Relaxed structures from a DFT study of gaseous ZnCl(NMe2); name: chloro(dimethylamido)zinc

They can include metastable forms and fragments. An ion may have rearranged or come apart. Learned potentials proposed many of the starting structures.

The neutral form of ZnCl(NMe2) (2 C, 1 Cl, 6 H, 1 N and 1 Zn atoms, singlet), relaxed in ωB97X-D3(BJ):
11
pbc="F F F"
Zn -1.426 1.383 0.005
Cl -2.922 2.847 0.02
C 1.013 0.159 0.879
N -0.138 0.128 0.003
C -0.133 -1.014 -0.884
H 1.057 -0.736 1.518
H 1.954 0.201 0.31
H 0.987 1.031 1.538
H -0.139 -1.961 -0.323
H -1.011 -1.014 -1.537
H 0.758 -1.023 -1.53

The cation of ZnCl(NMe2) (2 C, 1 Cl, 6 H, 1 N and 1 Zn atoms, charge +1, doublet), relaxed in ωB97X-D3(BJ):
11
pbc="F F F"
Zn -1.467 1.435 0.003
Cl -2.932 2.864 0.003
C 1.006 0.13 0.928
N -0.099 0.095 0.002
C -0.109 -1.007 -0.928
H 0.803 -0.603 1.724
H 1.93 -0.18 0.429
H 1.121 1.114 1.38
H 0.248 -1.92 -0.442
H -1.097 -1.158 -1.361
H 0.597 -0.77 -1.739

The anion of ZnCl(NMe2) (2 C, 1 Cl, 6 H, 1 N and 1 Zn atoms, charge -1, doublet), relaxed in ωB97X-D3(BJ):
11
pbc="F F F"
Zn -0.814 1.956 0.597
Cl -2.825 2.27 -0.478
C 1.288 -0.151 0.713
N 0.037 0.293 0.18
C -0.539 -0.672 -0.712
H 1.199 -1.098 1.287
H 2.046 -0.348 -0.076
H 1.71 0.601 1.388
H -0.727 -1.648 -0.217
H -1.493 -0.309 -1.102
H 0.118 -0.893 -1.58
